Relaxed structures: I41/amd Sn(100) on P-62m Pd2Ge(10-10)

5 cells of Sn(100) on 4 of Pd2Ge(10-10), with [01-1] along [1-210]; the film is strained by +3.6% and −3.5% in the plane and −0.1% along its normal. The learned potential PET-MAD placed the film on the substrate, for up to three pairs of terminations. DFT then relaxed up to 6 Å on each side of the interface, with the rest of the substrate held and the rest of the film rigid, and the same atoms of each slab alone.

The interface (Ge24Pd48Sn40), relaxed in r2SCAN+rVV10:
112
Lattice="0 6.6682 0 -13.9385 0 0 0 0 34.56" pbc="T T F"
Pd -10.458 1.723 6.957
Pd -6.974 1.723 6.957
Pd -3.489 1.723 6.957
Pd -0.004 1.723 6.957
Ge -12.199 6.642 7.149
Ge -8.714 6.642 7.149
Ge -5.229 6.642 7.149
Ge -1.745 6.642 7.149
Pd -12.199 4.176 7.409
Pd -8.715 4.176 7.409
Pd -5.23 4.176 7.409
Pd -1.746 4.176 7.409
Ge -10.457 3.364 8.947
Ge -6.972 3.364 8.947
Ge -3.487 3.364 8.947
Ge -0.003 3.364 8.947
Pd -10.456 5.938 8.971
Pd -6.971 5.938 8.971
Pd -3.487 5.938 8.971
Pd -0.002 5.938 8.971
Pd -12.2 1.589 9.12
Pd -8.715 1.589 9.12
Pd -5.23 1.589 9.12
Pd -1.746 1.589 9.12
Pd -12.199 4.229 10.538
Pd -8.714 4.229 10.538
Pd -5.23 4.229 10.538
Pd -1.745 4.229 10.538
Ge -12.194 6.655 10.952
Ge -8.709 6.655 10.952
Ge -5.225 6.655 10.952
Ge -1.74 6.655 10.952
Pd -10.454 2.068 11.323
Pd -6.97 2.068 11.323
Pd -3.485 2.068 11.323
Pd -0.001 2.068 11.323
Pd -3.481 5.415 12.448
Pd -10.449 5.412 12.454
Pd -6.971 5.394 12.49
Pd -0.002 5.4 12.489
Ge -12.172 3.329 12.827
Ge -8.736 3.331 12.831
Ge -5.205 3.326 12.826
Ge -1.767 3.333 12.825
Pd -12.158 0.892 13.276
Pd -8.743 0.885 13.265
Pd -5.191 0.888 13.277
Pd -1.775 0.884 13.261
Pd -6.984 2.614 14.704
Pd -0.017 2.614 14.699
Pd -12.103 4.921 14.701
Pd -8.799 4.905 14.734
Pd -5.121 4.917 14.701
Pd -1.835 4.917 14.724
Ge -6.976 6.624 14.74
Ge -0.009 6.641 14.742
Pd -10.421 2.548 14.85
Pd -3.438 2.552 14.828
Ge -10.445 0.053 14.949
Ge -3.476 0.064 14.958
Pd -12.339 0.834 16.508
Pd -8.564 0.758 16.527
Pd -5.39 0.84 16.493
Pd -1.589 0.793 16.531
Ge -12.191 3.269 16.525
Ge -5.181 3.261 16.519
Ge -8.697 3.258 16.593
Ge -1.734 3.284 16.578
Pd -6.927 5.042 16.864
Pd -13.924 5.077 16.86
Pd -10.492 5.099 17.157
Pd -3.517 5.159 17.163
Sn -13.862 1.764 18.707
Sn -7.011 1.828 18.684
Sn -10.986 0.581 18.88
Sn -4.157 0.616 18.903
Sn -1.472 5.892 19.031
Sn -8.344 5.846 19.062
Sn -12.609 4.521 19.191
Sn -5.529 4.493 19.192
Sn -9.811 3.248 19.31
Sn -2.716 3.158 19.292
Sn -12.556 1.038 21.599
Sn -5.419 0.948 21.718
Sn -2.654 6.341 21.944
Sn -8.173 2.303 21.976
Sn -4.166 3.723 22.037
Sn -7.015 5.077 22.02
Sn -9.806 6.422 21.962
Sn -1.348 2.39 22.068
Sn -11.016 3.663 22.062
Sn -13.796 5.01 22.051
Sn -10.977 0.329 24.898
Sn -4.267 0.464 24.9
Sn -13.764 1.663 24.898
Sn -7.054 1.798 24.9
Sn -2.614 2.996 24.898
Sn -9.842 3.131 24.9
Sn -5.401 4.33 24.898
Sn -12.63 4.465 24.9
Sn -8.189 5.664 24.898
Sn -1.479 5.798 24.9
Sn -5.504 1.046 27.668
Sn -12.565 1.094 27.669
Sn -8.292 2.38 27.668
Sn -1.414 2.428 27.669
Sn -11.079 3.713 27.668
Sn -4.202 3.761 27.669
Sn -13.867 5.047 27.668
Sn -6.989 5.095 27.669
Sn -9.777 6.429 27.669
Sn -2.716 6.381 27.668

The strained slab of I41/amd Sn(100) alone (Sn40), relaxed in r2SCAN+rVV10:
40
Lattice="0 6.6682 0 -13.9385 0 0 0 0 21.6" pbc="T T F"
Sn -11.104 0.405 6.548
Sn -4.165 0.418 6.546
Sn -13.891 1.738 6.548
Sn -6.952 1.752 6.546
Sn -9.74 3.086 6.546
Sn -2.74 3.072 6.548
Sn -12.528 4.419 6.546
Sn -5.528 4.405 6.548
Sn -8.316 5.739 6.548
Sn -1.377 5.753 6.546
Sn -5.477 1.047 9.299
Sn -12.559 1.104 9.301
Sn -8.264 2.381 9.299
Sn -1.409 2.438 9.301
Sn -11.052 3.715 9.299
Sn -4.196 3.772 9.301
Sn -13.84 5.048 9.299
Sn -6.984 5.105 9.301
Sn -9.772 6.439 9.301
Sn -2.689 6.382 9.299
Sn -10.982 0.336 12.283
Sn -4.272 0.47 12.285
Sn -13.77 1.669 12.283
Sn -7.06 1.804 12.285
Sn -2.619 3.003 12.283
Sn -9.847 3.138 12.285
Sn -5.406 4.337 12.283
Sn -12.635 4.471 12.285
Sn -8.194 5.67 12.283
Sn -1.484 5.805 12.285
Sn -12.57 1.101 15.054
Sn -5.509 1.052 15.053
Sn -8.297 2.386 15.053
Sn -1.419 2.434 15.054
Sn -11.085 3.72 15.053
Sn -4.207 3.768 15.054
Sn -13.872 5.053 15.053
Sn -6.994 5.101 15.054
Sn -9.782 6.435 15.054
Sn -2.721 6.387 15.053

The interface (Ge24Pd48Sn40), relaxed in r2SCAN+rVV10:
112
Lattice="0 6.6682 0 -13.9385 0 0 0 0 34.56" pbc="T T F"
Ge -10.454 0.129 6.944
Ge -6.969 0.129 6.944
Ge -3.484 0.129 6.944
Ge 0 0.129 6.944
Pd -12.197 5.047 7.036
Pd -8.712 5.047 7.036
Pd -5.228 5.047 7.036
Pd -1.743 5.047 7.036
Pd -10.454 2.725 7.288
Pd -6.969 2.725 7.288
Pd -3.484 2.725 7.288
Pd 0 2.725 7.288
Pd -12.197 0.9 8.513
Pd -8.713 0.9 8.513
Pd -5.228 0.9 8.513
Pd -1.743 0.9 8.513
Ge -12.197 3.393 8.899
Ge -8.712 3.393 8.899
Ge -5.227 3.393 8.899
Ge -1.743 3.393 8.899
Pd -10.455 5.433 9.293
Pd -6.97 5.433 9.293
Pd -3.485 5.433 9.293
Pd -0.001 5.433 9.293
Pd -10.455 1.993 10.503
Pd -6.97 1.993 10.503
Pd -3.486 1.993 10.503
Pd -0.001 1.993 10.503
Ge -12.197 0.005 10.829
Ge -8.712 0.005 10.829
Ge -5.228 0.005 10.829
Ge -1.743 0.005 10.829
Pd -12.197 4.216 11.207
Pd -8.712 4.216 11.207
Pd -5.228 4.216 11.207
Pd -1.743 4.216 11.207
Ge -10.441 3.267 12.693
Ge -3.473 3.271 12.695
Pd -10.482 6.009 12.654
Pd -3.512 6.006 12.657
Pd -8.675 1.533 12.793
Pd -1.708 1.535 12.795
Pd -12.235 1.57 12.788
Pd -5.263 1.571 12.788
Ge -6.983 3.376 12.778
Ge -0.012 3.375 12.775
Pd -13.923 5.95 12.784
Pd -6.953 5.949 12.787
Pd -12.082 4.222 14.246
Pd -8.835 4.308 14.221
Pd -1.858 4.307 14.221
Pd -5.116 4.222 14.252
Ge -12.165 6.645 14.659
Ge -5.196 6.647 14.658
Ge -8.614 0.055 14.812
Ge -1.641 0.055 14.809
Pd -7.026 2.155 15.05
Pd -10.383 1.915 15.066
Pd -3.414 1.928 15.073
Pd -0.053 2.156 15.052
Pd -13.936 5.205 16.21
Pd -6.98 5.224 16.202
Pd -3.443 5.453 16.339
Pd -10.418 5.431 16.363
Ge -12.134 3.264 16.478
Ge -5.183 3.272 16.489
Ge -8.751 3.401 16.491
Ge -1.788 3.401 16.49
Pd -12.367 0.825 16.953
Pd -5.396 0.831 16.95
Pd -1.437 0.947 17.226
Pd -8.413 0.964 17.241
Sn -10.519 0.319 18.81
Sn -3.531 0.308 18.792
Sn -7.591 5.539 18.821
Sn -0.584 5.537 18.829
Sn -11.75 4.339 18.959
Sn -4.817 4.351 18.981
Sn -13.386 1.781 19.213
Sn -6.39 1.751 19.236
Sn -2.165 3.008 19.25
Sn -9.104 2.989 19.277
Sn -3.13 0.092 21.799
Sn -10.194 0.157 21.829
Sn -7.424 5.49 21.94
Sn -0.369 5.438 21.95
Sn -12.915 1.45 22.107
Sn -5.837 1.389 22.125
Sn -4.64 4.152 22.132
Sn -8.681 2.735 22.205
Sn -1.806 2.763 22.177
Sn -11.503 4.11 22.174
Sn -11.24 0.63 25.021
Sn -4.53 0.764 25.023
Sn -0.089 1.963 25.021
Sn -7.318 2.098 25.023
Sn -2.877 3.297 25.021
Sn -10.106 3.432 25.023
Sn -5.665 4.631 25.021
Sn -12.893 4.765 25.023
Sn -8.452 5.964 25.021
Sn -1.743 6.099 25.023
Sn -2.98 0.013 27.791
Sn -10.04 0.061 27.792
Sn -5.768 1.347 27.791
Sn -12.828 1.395 27.792
Sn -8.555 2.68 27.791
Sn -1.677 2.728 27.792
Sn -11.343 4.014 27.791
Sn -4.465 4.062 27.792
Sn -0.192 5.348 27.791
Sn -7.253 5.395 27.792

The interface (Ge24Pd48Sn40), relaxed in r2SCAN+rVV10:
112
Lattice="0 6.6682 0 -13.9385 0 0 0 0 34.56" pbc="T T F"
Pd -12.2 0.9 6.839
Pd -8.715 0.9 6.839
Pd -5.231 0.9 6.839
Pd -1.746 0.9 6.839
Ge -12.198 3.347 7.209
Ge -8.714 3.347 7.209
Ge -5.229 3.347 7.209
Ge -1.744 3.347 7.209
Pd -10.459 5.309 7.587
Pd -6.974 5.309 7.587
Pd -3.489 5.309 7.587
Pd -0.005 5.309 7.587
Pd -10.455 2.091 8.734
Pd -6.97 2.091 8.734
Pd -3.486 2.091 8.734
Pd -0.001 2.091 8.734
Ge -12.199 0.01 9.043
Ge -8.714 0.01 9.043
Ge -5.229 0.01 9.043
Ge -1.745 0.01 9.043
Pd -12.198 4.237 9.526
Pd -8.713 4.237 9.526
Pd -5.229 4.237 9.526
Pd -1.744 4.237 9.526
Pd -12.198 1.548 10.986
Pd -8.713 1.548 10.986
Pd -5.228 1.548 10.986
Pd -1.744 1.548 10.986
Ge -10.454 3.329 11.027
Ge -6.97 3.329 11.027
Ge -3.485 3.329 11.027
Ge -0.001 3.329 11.027
Pd -10.455 5.981 11.035
Pd -6.97 5.981 11.035
Pd -3.485 5.981 11.035
Pd -0.001 5.981 11.035
Pd -12.204 4.23 12.575
Pd -8.71 4.219 12.58
Pd -5.234 4.227 12.58
Pd -1.741 4.216 12.575
Ge -12.188 6.661 12.907
Ge -8.725 6.663 12.917
Ge -5.232 6.661 12.903
Ge -1.754 6.661 12.91
Pd -10.458 2.02 13.238
Pd -3.491 2.017 13.225
Pd -6.974 2.003 13.299
Pd -0.015 1.998 13.296
Pd -0.05 5.344 14.547
Pd -7 5.35 14.542
Pd -10.429 5.302 14.6
Pd -3.46 5.285 14.593
Ge -5.154 3.348 14.881
Ge -12.143 3.378 14.869
Ge -8.737 3.391 14.925
Ge -1.787 3.364 14.915
Pd -12.125 0.884 15.18
Pd -8.813 0.919 15.212
Pd -5.132 0.881 15.18
Pd -1.878 0.921 15.206
Ge -6.968 0.116 16.624
Ge -0.062 0.104 16.621
Pd -13.876 2.58 16.56
Pd -6.936 2.598 16.602
Ge -10.479 0.039 16.807
Pd -10.508 2.665 16.794
Ge -3.487 6.629 16.796
Pd -5.294 4.914 16.868
Pd -12.284 4.964 16.864
Pd -3.594 2.531 16.959
Pd -1.707 4.829 16.974
Pd -8.651 4.956 16.991
Sn -12.249 1.713 18.826
Sn -5.548 1.815 18.906
Sn -8.35 3.007 18.942
Sn -1.069 2.996 18.991
Sn -3.741 4.426 19.075
Sn -11.003 4.422 19.196
Sn -13.838 5.784 19.249
Sn -6.632 5.65 19.25
Sn -9.429 0.281 19.484
Sn -2.717 0.603 19.477
Sn -6.63 2.455 21.79
Sn -13.789 2.557 21.883
Sn -11.016 1.223 22.04
Sn -9.374 3.754 22.045
Sn -2.62 3.866 22.049
Sn -12.182 5.108 22.122
Sn -5.404 5.189 22.114
Sn -3.898 1.153 22.171
Sn -8.182 6.516 22.23
Sn -1.069 6.453 22.173
Sn -9.363 0.404 25.004
Sn -2.653 0.539 25.007
Sn -12.151 1.738 25.004
Sn -5.441 1.873 25.007
Sn -1 3.072 25.004
Sn -8.229 3.206 25.007
Sn -3.788 4.405 25.004
Sn -11.017 4.54 25.007
Sn -6.575 5.739 25.004
Sn -13.804 5.874 25.007
Sn -3.891 1.121 27.774
Sn -10.951 1.169 27.776
Sn -13.739 2.503 27.776
Sn -6.678 2.455 27.774
Sn -9.466 3.788 27.774
Sn -2.588 3.836 27.776
Sn -12.254 5.122 27.774
Sn -5.376 5.17 27.776
Sn -8.164 6.504 27.776
Sn -1.103 6.456 27.774
